Relaxed structures: Cs2MnF2Cl4

Films of Cs2MnF2Cl4 with (100) faces were cut to different thicknesses. Each has the bulk's composition, and bare surfaces. Indices refer to the conventional cell of the ordered crystal (I4/mmm). The in-plane lattice was held at the bulk's, and all atoms relaxed.

Cs2MnF2Cl4 (I4/mmm), spin-polarized, relaxed in PBEsol:
{"group": "I4/mmm", "cell": {"a": 6.879, "c": 10.185}, "sites": [["Cl", "8h", 0.2332, 0.2332, 0], ["Cs", "4d", 0, 0.5, 0.25], ["F", "4e", 0, 0, 0.1769], ["Mn", "2a", 0, 0, 0]]}

The (100) surface of Cs2MnF2Cl4 (I4/mmm), 3.4 Å film, spin-polarized, relaxed in HSE06:
9
Lattice="7.1204 0 0 0 10.3744 0 0 0 16.2086" pbc="T T F"
Cl 1.952 5.187 6.467
Cl 5.168 5.187 6.467
Cs 0 2.951 8.104
F 3.56 3.395 8.104
Mn 3.56 5.187 8.104
F 3.56 6.98 8.104
Cs 0 7.423 8.104
Cl 1.952 5.187 9.741
Cl 5.168 5.187 9.741

The (100) surface of Cs2MnF2Cl4 (I4/mmm), 3.4 Å film, spin-polarized, relaxed in PBEsol:
9
Lattice="6.8791 0 0 0 10.1854 0 0 0 16.2086" pbc="T T F"
Cl 1.852 5.093 6.477
Cl 5.027 5.093 6.477
Cs 0 2.878 8.104
F 3.44 3.292 8.104
Mn 3.44 5.093 8.104
F 3.44 6.893 8.104
Cs 0 7.308 8.104
Cl 1.852 5.093 9.732
Cl 5.027 5.093 9.732

The (100) surface of Cs2MnF2Cl4 (I4/mmm), 3.4 Å film, spin-polarized, relaxed in r2SCAN:
9
Lattice="6.9417 0 0 0 10.3736 0 0 0 16.2086" pbc="T T F"
Cl 1.869 5.187 6.463
Cl 5.073 5.187 6.463
Cs 0 2.907 8.104
F 3.471 3.385 8.104
Mn 3.471 5.187 8.104
F 3.471 6.989 8.104
Cs 0 7.467 8.104
Cl 1.869 5.187 9.746
Cl 5.073 5.187 9.746

The (100) surface of Cs2MnF2Cl4 (I4/mmm), 6.9 Å film, spin-polarized, relaxed in HSE06:
18
Lattice="7.1204 0 0 0 10.3744 0 0 0 19.6482" pbc="T T F"
Cl 1.979 5.187 6.749
Cl 5.141 5.187 6.749
Cs 0 2.778 8.261
Cs 0 7.596 8.261
F 3.56 3.394 8.423
Mn 3.56 5.187 8.36
F 3.56 6.981 8.423
Cl 1.636 0 9.633
Cl 5.484 0 9.633
Cl 1.924 5.187 10.015
Cl 5.196 5.187 10.015
F 0 1.793 11.225
F 0 8.581 11.225
Mn 0 0 11.288
Cs 3.56 2.409 11.387
Cs 3.56 7.966 11.387
Cl 1.581 0 12.899
Cl 5.539 0 12.899

The (100) surface of Cs2MnF2Cl4 (I4/mmm), 6.9 Å film, spin-polarized, relaxed in PBEsol:
18
Lattice="6.8791 0 0 0 10.1854 0 0 0 19.6482" pbc="T T F"
Cl 1.871 5.093 6.77
Cl 5.008 5.093 6.77
Cs 0 2.712 8.294
Cs 0 7.473 8.294
F 3.44 3.291 8.428
Mn 3.44 5.093 8.361
F 3.44 6.895 8.428
Cl 1.617 0 9.639
Cl 5.262 0 9.639
Cl 1.822 5.093 10.009
Cl 5.057 5.093 10.009
F 0 1.802 11.22
F 0 8.384 11.22
Mn 0 0 11.287
Cs 3.44 2.381 11.354
Cs 3.44 7.805 11.354
Cl 1.568 0 12.878
Cl 5.311 0 12.878

The (100) surface of Cs2MnF2Cl4 (I4/mmm), 6.9 Å film, spin-polarized, relaxed in r2SCAN:
18
Lattice="6.9417 0 0 0 10.3736 0 0 0 19.6482" pbc="T T F"
Cl 1.891 5.187 6.739
Cl 5.05 5.187 6.739
Cs 0 2.749 8.264
Mn 3.471 5.187 8.348
Cs 0 7.624 8.264
F 3.471 3.385 8.417
F 3.471 6.989 8.417
Cl 1.637 0 9.641
Cl 5.305 0 9.641
Cl 1.834 5.187 10.008
Cl 5.108 5.187 10.008
F 0 1.802 11.231
F 0 8.571 11.231
Mn 0 0 11.3
Cs 3.471 2.437 11.384
Cs 3.471 7.936 11.384
Cl 1.58 0 12.909
Cl 5.362 0 12.909

The (100) surface of Cs2MnF2Cl4 (I4/mmm), 10.3 Å film, spin-polarized, relaxed in HSE06:
27
Lattice="7.1204 0 0 0 10.3744 0 0 0 23.0878" pbc="T T F"
Cl 1.96 5.187 6.504
Cl 5.161 5.187 6.504
Mn 3.56 5.187 8.101
Cs 0 2.774 8.156
F 3.56 3.394 8.169
F 3.56 6.981 8.169
Cs 0 7.601 8.156
Cl 1.925 5.187 9.745
Cl 5.196 5.187 9.745
Cl 1.61 0 9.911
Cl 5.511 0 9.911
Mn 0 0 11.544
F 0 1.792 11.544
Cs 3.56 2.608 11.544
Cs 3.56 7.766 11.544
F 0 8.582 11.544
Cl 1.61 0 13.177
Cl 5.511 0 13.177
Cl 1.925 5.187 13.343
Cl 5.196 5.187 13.343
Cs 0 2.774 14.932
F 3.56 3.394 14.918
F 3.56 6.981 14.918
Cs 0 7.601 14.932
Mn 3.56 5.187 14.987
Cl 1.96 5.187 16.584
Cl 5.161 5.187 16.584

The (100) surface of Cs2MnF2Cl4 (I4/mmm), 10.3 Å film, spin-polarized, relaxed in PBEsol:
27
Lattice="6.8791 0 0 0 10.1854 0 0 0 23.0878" pbc="T T F"
Cl 1.853 5.093 6.61
Cl 5.026 5.093 6.61
Cs 0 2.709 8.249
Mn 3.44 5.093 8.19
Cs 0 7.477 8.249
F 3.44 3.29 8.266
F 3.44 6.895 8.266
Cl 1.823 5.093 9.825
Cl 5.056 5.093 9.825
Cl 1.596 0 9.927
Cl 5.283 0 9.927
Mn 0 0 11.544
F 0 1.801 11.544
Cs 3.44 2.562 11.544
Cs 3.44 7.623 11.544
F 0 8.384 11.544
Cl 1.596 0 13.161
Cl 5.283 0 13.161
Cl 1.823 5.093 13.263
Cl 5.056 5.093 13.263
Cs 0 2.709 14.839
F 3.44 3.29 14.822
F 3.44 6.895 14.822
Cs 0 7.477 14.839
Mn 3.44 5.093 14.898
Cl 1.853 5.093 16.477
Cl 5.026 5.093 16.477

The (100) surface of Cs2MnF2Cl4 (I4/mmm), 10.3 Å film, spin-polarized, relaxed in r2SCAN:
27
Lattice="6.9417 0 0 0 10.3736 0 0 0 23.0878" pbc="T T F"
Cl 1.874 5.187 6.553
Cl 5.068 5.187 6.553
Cs 0 2.744 8.201
F 3.471 3.383 8.228
Mn 3.471 5.187 8.151
F 3.471 6.991 8.228
Cs 0 7.63 8.201
Cl 1.837 5.187 9.797
Cl 5.105 5.187 9.797
Cl 1.612 0 9.913
Cl 5.33 0 9.913
Mn 0 0 11.544
F 0 1.802 11.544
Cs 3.471 2.615 11.544
Cs 3.471 7.758 11.544
F 0 8.572 11.544
Cl 1.612 0 13.175
Cl 5.33 0 13.175
Cl 1.837 5.187 13.291
Cl 5.105 5.187 13.291
Cs 0 2.744 14.887
F 3.471 3.383 14.86
Mn 3.471 5.187 14.937
F 3.471 6.991 14.86
Cs 0 7.63 14.887
Cl 1.874 5.187 16.534
Cl 5.068 5.187 16.534

The (100) surface of Cs2MnF2Cl4 (I4/mmm), 13.8 Å film, spin-polarized, relaxed in HSE06:
36
Lattice="7.1204 0 0 0 10.3744 0 0 0 26.5273" pbc="T T F"
Cl 1.971 5.187 6.555
Cl 5.15 5.187 6.555
Cs 0 2.776 8.142
Cs 0 7.598 8.142
F 3.56 3.395 8.233
Mn 3.56 5.187 8.161
F 3.56 6.98 8.233
Cl 1.628 0 9.683
Cl 5.493 0 9.683
Cl 1.917 5.187 9.804
Cl 5.203 5.187 9.804
Mn 0 0 11.303
F 0 1.794 11.286
F 0 8.581 11.286
Cs 3.56 2.583 11.454
Cs 3.56 7.792 11.454
Cl 1.598 0 12.932
Cl 5.522 0 12.932
Cl 1.962 5.187 13.595
Cl 5.158 5.187 13.595
Cs 0 2.605 15.074
Cs 0 7.77 15.074
F 3.56 3.394 15.241
Mn 3.56 5.187 15.224
F 3.56 6.981 15.241
Cl 1.643 0 16.724
Cl 5.478 0 16.724
Cl 1.932 5.187 16.845
Cl 5.188 5.187 16.845
F 0 1.793 18.295
F 0 8.582 18.295
Mn 0 0 18.367
Cs 3.56 2.411 18.385
Cs 3.56 7.964 18.385
Cl 1.59 0 19.972
Cl 5.531 0 19.972

The (100) surface of Cs2MnF2Cl4 (I4/mmm), 13.8 Å film, spin-polarized, relaxed in PBEsol:
36
Lattice="6.8791 0 0 0 10.1854 0 0 0 26.5273" pbc="T T F"
Cl 1.863 5.093 6.697
Cl 5.016 5.093 6.697
Cs 0 2.709 8.282
Mn 3.44 5.093 8.284
Cs 0 7.476 8.282
F 3.44 3.291 8.362
F 3.44 6.894 8.362
Cl 1.613 0 9.781
Cl 5.266 0 9.781
Cl 1.815 5.093 9.918
Cl 5.064 5.093 9.918
Mn 0 0 11.388
F 0 1.803 11.373
F 0 8.383 11.373
Cs 3.44 2.541 11.514
Cs 3.44 7.644 11.514
Cl 1.584 0 13.002
Cl 5.295 0 13.002
Cl 1.856 5.093 13.526
Cl 5.023 5.093 13.526
Cs 0 2.551 15.013
Cs 0 7.634 15.013
Mn 3.44 5.093 15.139
F 3.44 3.29 15.154
F 3.44 6.895 15.154
Cl 1.624 0 16.609
Cl 5.255 0 16.609
Cl 1.826 5.093 16.746
Cl 5.053 5.093 16.746
Mn 0 0 18.243
F 0 1.802 18.165
Cs 3.44 2.383 18.246
Cs 3.44 7.802 18.246
F 0 8.384 18.165
Cl 1.576 0 19.83
Cl 5.303 0 19.83

The (100) surface of Cs2MnF2Cl4 (I4/mmm), 13.8 Å film, spin-polarized, relaxed in r2SCAN:
36
Lattice="6.9417 0 0 0 10.3736 0 0 0 26.5273" pbc="T T F"
Cl 1.883 5.187 6.629
Cl 5.059 5.187 6.629
Cs 0 2.748 8.222
Mn 3.471 5.187 8.234
Cs 0 7.626 8.222
F 3.471 3.384 8.313
F 3.471 6.989 8.313
Cl 1.63 0 9.756
Cl 5.312 0 9.756
Cl 1.829 5.187 9.88
Cl 5.112 5.187 9.88
Mn 0 0 11.378
F 0 1.804 11.364
F 0 8.57 11.364
Cs 3.471 2.592 11.505
Cs 3.471 7.781 11.505
Cl 1.599 0 13.005
Cl 5.342 0 13.005
Cl 1.872 5.187 13.522
Cl 5.07 5.187 13.522
Cs 0 2.594 15.022
Cs 0 7.779 15.022
Mn 3.471 5.187 15.15
F 3.471 3.383 15.164
F 3.471 6.991 15.164
Cl 1.641 0 16.647
Cl 5.3 0 16.647
Cl 1.841 5.187 16.772
Cl 5.1 5.187 16.772
F 0 1.803 18.214
F 0 8.571 18.214
Mn 0 0 18.293
Cs 3.471 2.439 18.306
Cs 3.471 7.935 18.306
Cl 1.588 0 19.898
Cl 5.354 0 19.898
